Relaxed structures from a DFT study of O2 on Se's site in free-standing monolayer InSe

They can include metastable forms and reference structures, such as a clean host or a free molecule. Learned potentials proposed many of the starting structures, and made any amorphous part.

A slab (In72O2Se71, charge +2), relaxed in r2SCAN+rVV10:
145
Lattice="24.0428 0 0 -12.0214 20.8217 0 0 0 21" pbc="T T F"
Se -0.032 2.107 7.572
Se 19.771 2.151 7.651
Se 17.998 5.851 7.746
Se 5.933 19.581 7.746
Se 15.915 2.295 7.774
Se 10.091 19.592 7.847
Se 11.942 2.321 7.929
Se 13.995 5.792 7.909
Se -1.97 5.939 7.918
Se 2.003 5.915 7.869
Se -4.006 9.296 7.902
Se -0.009 9.321 7.898
Se 16.022 9.283 7.92
Se 1.999 12.739 7.938
Se -6.019 12.751 7.946
Se -2.018 12.758 7.941
Se -0.033 16.206 7.93
Se 3.979 16.168 7.904
Se 8.021 16.169 7.928
Se 12.041 16.16 7.95
Se 1.943 19.652 7.879
Se 7.915 2.329 8.008
In 21.894 3.431 8.018
Se 6 5.791 7.985
Se 9.988 5.782 7.983
Se 4.004 9.242 8.013
Se 8.011 9.248 7.981
Se 12.016 9.255 7.956
Se 6.009 12.712 7.953
Se 10.023 12.711 7.963
Se 14.031 12.725 7.96
Se -8.026 16.215 7.994
Se -4.037 16.227 7.959
Se -10.06 19.666 8.006
Se -6.065 19.709 7.982
Se -2.067 19.686 7.963
Se 3.816 2.381 8.358
In 1.601 3.615 8.934
In 17.876 3.534 8.974
In 7.973 20.62 8.997
In 16.004 6.959 9.149
In 19.913 6.99 9.137
In 3.983 20.802 9.075
In 11.99 0.002 9.198
In 13.971 3.464 9.159
In 12.01 6.946 9.228
In -6.021 10.439 9.204
In 14.018 10.413 9.23
In -2.012 10.455 9.208
In 1.996 10.455 9.233
In -4.021 13.911 9.227
In -0.006 13.903 9.219
In 4.008 13.88 9.221
In 8.015 13.862 9.23
In 12.025 13.854 9.247
In 16.024 13.884 9.248
In 1.986 17.35 9.184
In 5.982 17.323 9.154
In 10.029 17.295 9.204
In -2.021 17.365 9.229
In 7.972 0.009 9.276
In 6.01 3.548 9.346
In 9.967 3.469 9.255
In 4.038 6.944 9.291
In 8.014 6.956 9.275
In 0.105 7.092 9.253
In 6.026 10.423 9.261
In 10.022 10.406 9.25
In 14.001 17.324 9.269
In -6.021 17.379 9.258
In -8.064 20.732 9.338
In 11.962 20.776 9.275
O 0.612 3.774 10.77
In 18.091 3.547 11.729
In 8.085 20.694 11.754
In 16.075 0.005 11.862
In -1.245 3.43 11.926
In 14.09 3.464 11.948
In -3.979 6.906 11.906
In 16.07 6.931 11.946
In 6.032 17.378 11.945
In 12.047 0.007 11.982
In 10.041 3.465 12.046
In 12.05 6.937 12.014
In 0.141 7.038 12.02
In -5.98 10.396 11.993
In -1.974 10.426 11.994
In 6.035 10.422 12.047
In 10.039 10.409 12.039
In 14.045 10.399 12.017
In 2.021 10.458 12.022
In -8.003 13.871 12.036
In -3.997 13.887 12.013
In 0.017 13.903 12.007
In 4.033 13.908 12.007
In 8.031 13.885 12.018
In 12.036 13.862 12.034
In -5.99 17.349 12.05
In -1.991 17.36 12.016
In 2.023 17.368 11.97
In 10.065 17.352 11.996
In 8.021 -0.002 12.064
In 0.04 0.14 12.101
In 6.076 3.533 12.109
In 4.048 6.903 12.086
In 8.041 6.954 12.067
In 14.006 17.349 12.059
In -7.992 20.689 12.094
Se 20.452 2.406 12.467
In 1.805 3.362 12.503
O 0.112 2.139 12.866
Se 16.209 2.328 13.116
Se -1.861 5.686 13.052
Se 18.108 5.721 13.186
Se 14.091 5.764 13.236
Se -3.953 9.178 13.23
Se 8.028 16.238 13.244
Se 2.08 19.706 13.208
Se 6.086 19.745 13.16
Se 10.029 19.729 13.222
Se 3.984 2.268 13.254
Se 12.098 2.32 13.26
Se 10.054 5.782 13.31
Se 4.001 9.246 13.29
Se 12.05 9.241 13.302
Se 16.071 9.215 13.256
Se 0.023 9.3 13.322
Se 8.032 9.266 13.33
Se -5.984 12.697 13.288
Se -1.987 12.725 13.277
Se 6.02 12.745 13.303
Se 10.024 12.727 13.308
Se 14.043 12.706 13.308
Se 2.027 12.762 13.293
Se -8.014 16.201 13.308
Se -3.984 16.191 13.306
Se 0.031 16.22 13.275
Se 4.042 16.242 13.25
Se 12.014 16.183 13.321
Se -1.964 19.678 13.292
Se 8.035 2.308 13.362
Se 2.002 5.793 13.428
Se 6.041 5.813 13.407
Se -5.975 19.644 13.389
Se -10.069 19.691 13.362

A slab (In72O2Se71, charge +2), relaxed in r2SCAN+rVV10:
145
Lattice="24.0428 0 0 -12.0214 20.8217 0 0 0 21" pbc="T T F"
Se 0.086 2.094 7.477
Se 2.063 5.953 7.833
Se 4.09 2.281 8.048
Se -1.973 5.962 8.043
Se 19.921 2.239 8.124
Se 8.031 2.317 8.127
Se 6.045 5.804 8.101
Se 18.014 5.8 8.105
Se -4.008 9.259 8.142
Se 0.011 9.292 8.097
Se 4.032 9.275 8.143
Se 8.034 9.267 8.142
Se -2.001 12.735 8.129
Se 2.013 12.748 8.118
Se 6.024 12.736 8.147
Se -8.015 16.199 8.143
Se -4 16.194 8.134
Se 0.003 16.202 8.139
Se 4.005 16.194 8.135
Se 12.029 16.18 8.129
Se 5.991 19.647 8.108
Se 10.036 19.64 8.093
Se -10.028 19.66 8.107
Se -5.987 19.653 8.087
Se -1.993 19.668 8.133
Se 2.006 19.67 8.143
Se 12.028 2.318 8.151
Se 16.033 2.318 8.16
In -1.907 3.452 8.216
Se 10.033 5.788 8.151
Se 14.028 5.786 8.163
Se 12.031 9.259 8.162
Se 16.03 9.264 8.16
Se -6.009 12.73 8.152
Se 10.027 12.728 8.159
Se 14.032 12.727 8.159
Se 8.025 16.197 8.151
In 1.944 3.53 8.735
In 0 0.07 9.296
In 0.159 6.975 9.327
In -7.99 20.784 9.349
In 12.021 0 9.423
In 6.047 3.503 9.378
In 10.024 3.476 9.426
In 14.01 3.475 9.439
In 17.969 3.541 9.428
In 4.035 6.94 9.356
In 8.039 6.962 9.417
In 12.02 6.952 9.441
In 16.005 6.965 9.432
In 19.967 6.968 9.402
In -6.017 10.431 9.432
In -1.99 10.432 9.398
In 2.02 10.449 9.39
In 6.041 10.429 9.425
In 10.028 10.418 9.439
In 14.022 10.422 9.443
In -8.012 13.889 9.434
In -3.999 13.89 9.42
In 0.007 13.889 9.411
In 4.013 13.884 9.418
In 8.024 13.88 9.435
In 12.029 13.875 9.436
In 6.002 17.33 9.413
In 10.041 17.323 9.412
In 14.02 17.338 9.409
In -5.998 17.354 9.403
In -2.001 17.355 9.415
In 2.004 17.351 9.419
In 8.019 20.689 9.383
In -4.002 20.817 9.396
In 4.003 20.808 9.42
O 1.046 3.57 10.527
In -0.011 0.22 12.103
In 0.139 6.961 12.097
In -8.007 20.782 12.119
In 12.014 0 12.209
In 5.977 3.496 12.156
In 9.997 3.472 12.215
In 14.013 3.472 12.227
In 18.001 3.53 12.204
In 3.994 6.883 12.159
In 12.015 6.948 12.228
In 19.986 6.925 12.182
In 8.021 6.952 12.205
In 16.012 6.958 12.227
In -6.009 10.419 12.221
In -1.991 10.418 12.178
In 2.015 10.429 12.174
In 6.024 10.408 12.21
In 10.022 10.417 12.228
In 14.022 10.424 12.231
In -8.019 13.903 12.223
In -4.002 13.887 12.206
In 0.005 13.882 12.199
In 4.01 13.876 12.206
In 8.026 13.888 12.224
In 12.026 13.887 12.225
In 2.003 17.348 12.207
In 6.004 17.328 12.201
In -6.009 17.359 12.191
In -2.007 17.355 12.202
In 10.06 17.368 12.202
In 13.994 17.389 12.194
In 8.009 20.693 12.154
In -4.018 20.819 12.183
In 4.004 20.807 12.203
In 1.741 3.395 12.395
O -0.032 2.248 12.916
In -1.763 3.294 13.023
Se 3.883 2.304 13.347
Se 20.03 2.221 13.444
Se -1.899 5.794 13.393
Se 0.01 9.219 13.428
Se 3.99 9.201 13.423
Se -10.096 19.792 13.379
Se 10.103 19.768 13.417
Se 7.948 2.318 13.453
Se 12.008 2.314 13.492
Se 16.064 2.309 13.48
Se 1.968 5.743 13.52
Se 5.99 5.778 13.459
Se 10.006 5.782 13.493
Se 14.031 5.783 13.501
Se 18.045 5.79 13.523
Se -3.974 9.213 13.46
Se 8.014 9.25 13.498
Se 12.025 9.258 13.506
Se 16.039 9.258 13.502
Se -6.005 12.732 13.489
Se -1.998 12.71 13.474
Se 2.005 12.714 13.48
Se 6.012 12.724 13.487
Se 10.024 12.734 13.503
Se 14.031 12.739 13.504
Se -8.037 16.247 13.469
Se -4.015 16.202 13.478
Se -0.003 16.194 13.478
Se 4.009 16.19 13.486
Se 8.042 16.235 13.474
Se 12.03 16.217 13.501
Se -6.038 19.684 13.463
Se -2.021 19.674 13.476
Se 2.006 19.669 13.484
Se 6.017 19.655 13.487

A slab (In72O2Se71), relaxed in r2SCAN+rVV10:
145
Lattice="24.0428 0 0 -12.0214 20.8217 0 0 0 21" pbc="T T F"
Se -0.106 2.228 7.55
Se 2.036 5.976 7.597
Se 4.045 2.295 7.866
Se 8.008 2.325 7.945
Se 16.029 2.32 7.947
Se 20.014 2.305 7.865
Se -1.958 5.782 7.91
Se 6.011 5.803 7.947
Se 18.047 5.784 7.933
Se -3.999 9.247 7.938
Se 0.003 9.271 7.919
Se -2.002 12.732 7.941
Se 2.009 12.74 7.933
Se -4.006 16.195 7.94
Se -0.001 16.201 7.946
Se 4.006 16.195 7.944
Se 8.019 16.194 7.949
Se 12.021 16.184 7.939
Se -10.02 19.646 7.877
Se -6.003 19.663 7.91
Se -2.004 19.671 7.939
Se 1.997 19.669 7.94
Se 5.994 19.654 7.905
Se 10.015 19.653 7.907
Se 12.019 2.324 7.958
Se 10.021 5.791 7.964
Se 14.034 5.787 7.965
Se 4.021 9.261 7.978
Se 8.025 9.263 7.957
Se 12.029 9.255 7.973
Se 16.036 9.252 7.965
Se -6.008 12.718 7.962
Se 6.019 12.729 7.959
Se 10.022 12.724 7.969
Se 14.03 12.72 7.966
Se -8.018 16.19 7.951
In 1.885 3.564 8.573
In 0.008 0.073 9.09
In -1.934 3.41 9.068
In 0.096 6.904 9.15
In 8.009 0.002 9.204
In 12.02 0.004 9.221
In 16.033 -0.002 9.205
In 20.023 0.005 9.158
In 5.998 3.49 9.199
In 10.014 3.475 9.232
In 14.032 3.47 9.233
In 18.059 3.465 9.199
In -3.969 6.922 9.195
In 3.943 6.903 9.183
In 12.031 6.94 9.243
In 16.053 6.933 9.23
In 8.016 6.954 9.231
In -5.992 10.399 9.233
In -1.991 10.408 9.205
In 1.991 10.425 9.206
In 6.023 10.419 9.24
In 10.024 10.412 9.245
In 14.037 10.408 9.245
In -8.009 13.879 9.236
In -4 13.883 9.223
In 0.004 13.883 9.217
In 4.007 13.884 9.224
In 8.017 13.889 9.238
In 12.027 13.883 9.237
In -6.008 17.356 9.206
In -2.005 17.357 9.217
In 2.005 17.356 9.218
In 6.01 17.358 9.209
In 10.025 17.36 9.21
In 14.015 17.359 9.204
In -8.03 20.801 9.155
O 1.352 4.04 10.442
In -1.773 3.313 11.84
In 20.035 0.009 11.942
In 0.001 0.246 11.891
In 0.09 6.902 11.928
In -8.038 20.802 11.932
In 7.999 0.005 11.988
In 12.02 0.005 12.005
In 16.044 0.001 11.99
In 5.944 3.486 11.978
In 9.999 3.472 12.018
In 14.051 3.467 12.018
In 18.126 3.458 11.985
In 3.91 6.849 11.988
In -3.936 6.87 11.977
In 8.004 6.946 12.015
In 12.032 6.936 12.028
In 16.066 6.925 12.017
In -5.98 10.385 12.019
In -1.989 10.396 11.987
In 1.99 10.413 11.988
In 6.011 10.403 12.02
In 10.021 10.413 12.031
In 14.041 10.409 12.03
In -8.014 13.894 12.021
In -4.001 13.881 12.007
In 0.004 13.878 12.004
In 4.008 13.882 12.009
In 8.022 13.903 12.024
In 12.027 13.896 12.022
In -10.054 17.412 11.991
In -6.015 17.361 11.991
In -2.008 17.358 12.002
In 2.008 17.358 12.003
In 6.018 17.366 11.994
In 10.05 17.414 11.993
In 1.714 3.436 12.315
O -0.037 2.274 12.556
Se -1.884 5.633 13.135
Se 3.888 2.298 13.2
Se 20.19 2.315 13.197
Se 0.003 9.217 13.243
Se 3.986 9.202 13.226
Se -10.097 19.783 13.205
Se 10.089 19.785 13.187
Se 7.951 2.322 13.257
Se 12.021 2.319 13.28
Se 16.091 2.318 13.256
Se 5.974 5.783 13.256
Se 10.009 5.784 13.291
Se 14.048 5.781 13.292
Se 18.087 5.763 13.272
Se -3.966 9.192 13.262
Se 16.05 9.241 13.294
Se 8.013 9.251 13.304
Se 12.03 9.253 13.301
Se -6.003 12.718 13.28
Se -1.999 12.712 13.273
Se 2.006 12.72 13.282
Se 6.013 12.728 13.288
Se 10.024 12.736 13.297
Se 14.03 12.732 13.297
Se -8.042 16.241 13.26
Se -4.017 16.204 13.275
Se -0.001 16.2 13.273
Se 4.017 16.204 13.274
Se 8.043 16.243 13.268
Se 12.023 16.224 13.285
Se -6.045 19.687 13.253
Se -2.019 19.678 13.272
Se 2.012 19.676 13.273
Se 6.035 19.681 13.263
Se 1.952 5.796 13.45

A slab (In72O2Se71, charge +1, net moment 1 μB), relaxed in r2SCAN+rVV10:
145
Lattice="24.0428 0 0 -12.0214 20.8217 0 0 0 21" pbc="T T F"
Se -0.092 2.217 7.542
Se 2.053 5.971 7.583
Se 4.042 2.296 7.881
Se 8.01 2.323 7.941
Se 16.013 2.309 7.94
Se 20.012 2.289 7.877
Se 0.015 9.275 7.929
Se -2.001 12.749 7.935
Se 2.007 12.746 7.927
Se -8.017 16.195 7.948
Se -4.006 16.201 7.936
Se -0.003 16.206 7.94
Se 12.024 16.185 7.939
Se -10.017 19.645 7.872
Se -6.001 19.665 7.905
Se -2.004 19.673 7.937
Se 1.993 19.67 7.935
Se 5.988 19.652 7.895
Se 10.02 19.65 7.9
Se 12.015 2.322 7.955
Se -1.942 5.776 7.98
Se 6.016 5.801 7.951
Se 10.021 5.787 7.963
Se 14.019 5.782 7.96
Se 18.03 5.776 7.99
Se -4 9.267 7.997
Se 4.025 9.259 7.982
Se 8.028 9.261 7.966
Se 12.027 9.253 7.97
Se 16.023 9.259 7.965
Se -6.012 12.734 7.956
Se 6.019 12.731 7.972
Se 10.025 12.724 7.974
Se 14.029 12.724 7.962
Se 4.003 16.199 7.95
Se 8.02 16.197 7.955
In 1.887 3.564 8.58
In 0.015 0.058 9.089
In -1.92 3.366 9.054
In 0.149 6.911 9.147
In 8.009 0.002 9.206
In 12.017 0.003 9.221
In 18.038 3.423 9.197
In 6.009 3.485 9.202
In 10.011 3.47 9.234
In 14.019 3.465 9.235
In -3.977 6.926 9.184
In 3.955 6.901 9.182
In 8.022 6.949 9.234
In 12.02 6.94 9.245
In 16.006 6.947 9.232
In -1.962 10.444 9.203
In 2.01 10.442 9.207
In 6.028 10.419 9.241
In 10.027 10.413 9.248
In 14.019 10.42 9.245
In 18.014 10.432 9.232
In -8.017 13.892 9.235
In -4.003 13.898 9.22
In 0.009 13.898 9.215
In 4.003 13.889 9.224
In 8.022 13.891 9.239
In 12.028 13.887 9.237
In -6.008 17.362 9.205
In -2.006 17.362 9.216
In 1.997 17.362 9.217
In 6.009 17.362 9.208
In 10.03 17.359 9.21
In 14.017 17.36 9.204
In -8.027 20.792 9.156
In 4.005 20.807 9.204
In 8 20.794 9.156
O 1.316 4.064 10.437
In -1.761 3.273 11.832
In 0.013 0.225 11.893
In 0.14 6.912 11.929
In -8.032 20.793 11.932
In 8.013 20.8 11.938
In 8 0.005 11.99
In 12.018 0.004 12.006
In 18.106 3.418 11.986
In 5.956 3.481 11.979
In 9.997 3.467 12.021
In 14.039 3.462 12.02
In 3.921 6.848 11.992
In -3.945 6.874 11.985
In 8.01 6.941 12.019
In 12.02 6.936 12.032
In 16.02 6.939 12.017
In -1.961 10.433 11.987
In 2.009 10.43 11.988
In 6.015 10.401 12.023
In 10.023 10.415 12.034
In 14.022 10.421 12.032
In 18.025 10.419 12.018
In -8.023 13.906 12.022
In -4.003 13.896 12.006
In 0.01 13.893 12.003
In 4.004 13.888 12.011
In 8.027 13.905 12.026
In 12.028 13.9 12.023
In -10.051 17.412 11.992
In -6.015 17.367 11.991
In -2.009 17.364 12.002
In 2.001 17.364 12.003
In 6.018 17.37 11.995
In 10.056 17.411 11.994
In 4.017 20.81 11.99
In 1.721 3.435 12.299
O -0.025 2.262 12.544
Se -1.872 5.63 13.058
Se 3.885 2.297 13.187
Se 20.193 2.302 13.176
Se 18.069 5.756 13.216
Se -3.968 9.213 13.2
Se 0.013 9.223 13.232
Se 3.987 9.2 13.227
Se -10.091 19.778 13.211
Se 10.093 19.783 13.191
Se 7.953 2.319 13.266
Se 12.018 2.317 13.286
Se 16.078 2.307 13.264
Se 5.977 5.779 13.258
Se 10.009 5.78 13.298
Se 14.035 5.775 13.3
Se 8.016 9.249 13.301
Se 16.038 9.249 13.294
Se 12.028 9.252 13.307
Se -6.006 12.734 13.284
Se -1.999 12.729 13.277
Se 2.003 12.727 13.289
Se 6.012 12.731 13.278
Se 10.026 12.737 13.296
Se 14.03 12.737 13.302
Se -8.04 16.245 13.263
Se -4.018 16.209 13.277
Se -0.003 16.206 13.277
Se 4.015 16.21 13.268
Se 8.043 16.247 13.263
Se 12.026 16.226 13.285
Se -6.042 19.688 13.26
Se -2.019 19.679 13.276
Se 2.009 19.677 13.278
Se 6.033 19.682 13.272
Se 1.964 5.787 13.458

A slab (In72O2Se71, charge +2), relaxed in HSE06:
145
Lattice="24.2335 0 0 -12.1167 20.9868 0 0 0 21" pbc="T T F"
Se 0.072 2.123 7.49
Se 2.072 5.979 7.874
Se 4.139 2.288 8.018
Se -2.002 5.997 8.03
Se 20.058 2.25 8.08
In -1.964 3.476 8.116
Se 6.087 5.842 8.136
Se 18.148 5.844 8.135
Se 0.007 9.349 8.128
Se 2.024 12.838 8.144
Se -10.113 19.828 8.138
Se -6.039 19.805 8.114
Se 6.039 19.8 8.13
Se 10.112 19.797 8.112
Se 8.092 2.333 8.156
Se 12.12 2.334 8.173
Se 16.155 2.335 8.181
Se 10.108 5.832 8.175
Se 14.132 5.831 8.186
Se -4.046 9.324 8.17
Se 4.061 9.341 8.163
Se 8.093 9.336 8.17
Se 12.121 9.331 8.189
Se 16.15 9.335 8.184
Se -6.063 12.827 8.177
Se -2.021 12.827 8.152
Se 6.069 12.831 8.172
Se 10.103 12.826 8.184
Se 14.138 12.826 8.184
Se -8.084 16.327 8.164
Se -4.036 16.316 8.157
Se 0 16.322 8.161
Se 4.034 16.316 8.156
Se 8.085 16.32 8.169
Se 12.121 16.31 8.152
Se -2.011 19.818 8.155
Se 2.018 19.82 8.161
In 1.989 3.53 8.72
In -0.01 0.076 9.3
In 0.138 7.011 9.327
In -8.053 20.964 9.348
In 6.081 3.515 9.379
In 10.102 3.501 9.429
In 14.116 3.502 9.439
In 18.119 3.556 9.417
In 4.064 6.996 9.364
In 8.1 7.012 9.423
In 12.11 7.005 9.444
In 16.121 7.02 9.437
In 20.127 7.011 9.401
In -2.01 10.508 9.401
In 2.035 10.52 9.394
In 6.083 10.506 9.428
In 10.103 10.498 9.444
In 14.127 10.504 9.447
In 18.161 10.509 9.436
In -8.081 13.999 9.435
In -4.035 13.993 9.421
In 0.003 13.992 9.412
In 4.042 13.988 9.419
In 8.084 13.986 9.436
In 12.119 13.985 9.437
In -6.051 17.485 9.404
In -2.02 17.487 9.415
In 2.017 17.483 9.417
In 6.048 17.462 9.41
In 10.113 17.459 9.409
In 14.128 17.481 9.407
In 8.082 20.867 9.371
In -4.034 20.976 9.398
In -0.003 20.982 9.422
In 4.03 20.969 9.414
O 1.202 3.456 10.544
In -0.022 0.242 12.12
In 0.12 6.997 12.12
In -8.073 20.965 12.137
In 6.011 3.508 12.177
In 10.076 3.498 12.231
In 14.122 3.498 12.241
In 18.154 3.548 12.213
In 4.024 6.94 12.18
In 8.082 7.002 12.225
In 12.105 7.001 12.247
In 16.13 7.012 12.244
In 20.149 6.969 12.2
In -2.011 10.494 12.195
In 2.031 10.502 12.192
In 6.067 10.486 12.228
In 10.097 10.497 12.246
In 14.128 10.505 12.25
In 18.17 10.497 12.238
In -8.087 14.012 12.239
In -4.037 13.992 12.222
In 0.001 13.985 12.215
In 4.039 13.982 12.221
In 8.086 13.995 12.239
In 12.118 13.998 12.241
In -6.062 17.493 12.206
In -2.026 17.488 12.216
In 2.017 17.482 12.219
In 6.052 17.463 12.212
In 10.133 17.504 12.213
In 14.102 17.53 12.207
In 8.079 20.872 12.161
In -4.051 20.98 12.198
In -0.009 20.983 12.222
In 4.034 20.968 12.211
In 1.772 3.396 12.442
O -0.049 2.286 12.928
In -1.778 3.316 13.124
Se 3.925 2.311 13.395
Se 8.012 2.333 13.444
Se -1.919 5.829 13.428
Se 0.007 9.279 13.417
Se 4.019 9.271 13.428
Se 10.177 19.925 13.404
Se -10.182 19.956 13.362
Se 20.194 2.235 13.468
Se 12.105 2.328 13.484
Se 16.194 2.326 13.463
Se 1.976 5.777 13.51
Se 6.033 5.815 13.45
Se 10.083 5.824 13.491
Se 14.138 5.825 13.498
Se 18.185 5.827 13.507
Se -4.011 9.277 13.451
Se 8.073 9.32 13.494
Se 12.116 9.329 13.503
Se 16.161 9.328 13.5
Se -6.057 12.828 13.483
Se -2.017 12.804 13.469
Se 2.018 12.808 13.472
Se 6.057 12.821 13.481
Se 10.1 12.835 13.498
Se 14.137 12.839 13.499
Se -4.05 16.326 13.47
Se -0.004 16.317 13.469
Se 4.04 16.317 13.476
Se 12.121 16.35 13.491
Se -8.106 16.374 13.463
Se 8.103 16.361 13.467
Se -6.091 19.837 13.45
Se -2.037 19.825 13.468
Se 2.023 19.822 13.474
Se 6.071 19.814 13.465

A slab (In72O2Se71, charge +1, net moment 1 μB), relaxed in HSE06:
145
Lattice="24.2335 0 0 -12.1167 20.9868 0 0 0 21" pbc="T T F"
Se -0.085 2.233 7.559
Se 2.068 6.006 7.602
Se 4.093 2.298 7.851
Se 20.178 2.3 7.886
Se 0.023 9.348 7.94
Se -10.092 19.795 7.894
Se -6.045 19.81 7.928
Se 6.041 19.8 7.928
Se 10.098 19.797 7.918
Se 8.077 2.334 7.965
Se 12.117 2.333 7.983
Se 16.145 2.319 7.96
Se -1.955 5.811 8.018
Se 6.062 5.837 7.97
Se 10.098 5.827 7.983
Se 14.128 5.819 7.978
Se 4.061 9.329 7.988
Se 8.088 9.328 7.976
Se 12.118 9.321 7.993
Se 16.145 9.327 7.979
Se -6.059 12.833 7.97
Se -2.012 12.847 7.951
Se 2.03 12.843 7.952
Se 6.069 12.825 7.978
Se 10.102 12.818 7.986
Se 14.138 12.82 7.985
Se -8.08 16.317 7.965
Se -4.034 16.319 7.962
Se 0.003 16.328 7.965
Se 4.041 16.319 7.963
Se 8.084 16.315 7.967
Se 12.118 16.307 7.956
Se -2.016 19.82 7.959
Se 2.013 19.816 7.962
Se 18.163 5.807 8.055
Se -4.031 9.344 8.063
In 1.934 3.57 8.556
In 0.014 0.046 9.083
In -1.934 3.368 9.059
In -4.004 6.971 9.147
In 0.163 6.977 9.143
In -8.085 20.963 9.148
In 18.189 3.41 9.208
In 6.047 3.499 9.194
In 10.092 3.494 9.234
In 14.137 3.485 9.238
In 3.993 6.96 9.179
In 8.082 7.002 9.231
In 12.109 6.99 9.244
In 16.106 7.01 9.239
In -1.948 10.537 9.207
In 2.042 10.519 9.206
In 6.077 10.499 9.237
In 10.096 10.492 9.244
In 14.122 10.499 9.245
In 18.129 10.527 9.236
In -8.083 13.999 9.234
In -4.032 13.999 9.223
In 0.017 14.003 9.217
In 4.049 13.994 9.224
In 8.083 13.992 9.236
In 12.115 13.99 9.235
In -6.056 17.49 9.205
In -2.017 17.492 9.218
In 2.026 17.486 9.22
In 6.061 17.482 9.21
In 10.105 17.485 9.207
In 14.127 17.488 9.2
In -4.04 20.981 9.205
In -0.001 20.979 9.224
In 4.039 20.963 9.209
In 8.071 20.954 9.159
O 1.456 4.012 10.436
In -1.771 3.271 11.849
In 0.013 0.222 11.901
In 0.153 6.969 11.938
In -8.095 20.964 11.942
In 18.256 3.406 12.004
In 5.991 3.495 11.99
In 10.076 3.491 12.034
In 14.156 3.482 12.039
In -3.973 6.916 12.041
In 3.956 6.905 12.003
In 8.068 6.994 12.029
In 12.108 6.986 12.046
In 16.12 7.001 12.035
In -1.947 10.523 12.001
In 2.04 10.505 12.002
In 6.064 10.482 12.034
In 10.092 10.493 12.045
In 14.125 10.5 12.047
In 18.139 10.515 12.032
In -8.089 14.013 12.035
In -4.033 13.997 12.022
In 0.017 13.997 12.02
In 4.05 13.992 12.024
In 8.087 14.006 12.038
In 12.115 14.004 12.035
In -6.065 17.496 12.004
In -2.02 17.494 12.019
In 2.029 17.488 12.02
In 6.071 17.49 12.01
In 10.13 17.537 12.006
In 14.101 17.539 12.001
In -4.051 20.984 12.003
In -0.001 20.98 12.024
In 4.052 20.967 12.01
In 8.088 20.962 11.959
In 1.752 3.431 12.315
O -0.015 2.275 12.528
Se -1.886 5.673 13.036
Se 3.924 2.3 13.213
Se 20.36 2.312 13.194
Se 6.02 5.813 13.243
Se 18.203 5.788 13.179
Se -4.002 9.29 13.151
Se 0.024 9.289 13.231
Se 4.025 9.269 13.229
Se -6.091 19.836 13.244
Se -10.167 19.928 13.192
Se 10.178 19.929 13.185
Se 8.015 2.332 13.252
Se 12.116 2.329 13.276
Se 16.208 2.316 13.27
Se 10.082 5.821 13.29
Se 14.14 5.814 13.302
Se 8.075 9.316 13.297
Se 12.117 9.32 13.297
Se 16.158 9.32 13.3
Se -6.055 12.834 13.286
Se -2.01 12.826 13.278
Se 2.027 12.821 13.278
Se 6.063 12.822 13.282
Se 10.102 12.831 13.292
Se 14.137 12.834 13.292
Se -4.048 16.329 13.268
Se 0.002 16.327 13.271
Se 4.053 16.327 13.272
Se 12.12 16.348 13.277
Se -8.105 16.367 13.257
Se 8.109 16.362 13.264
Se -2.034 19.827 13.271
Se 2.029 19.822 13.272
Se 6.088 19.828 13.259
Se 1.975 5.813 13.441
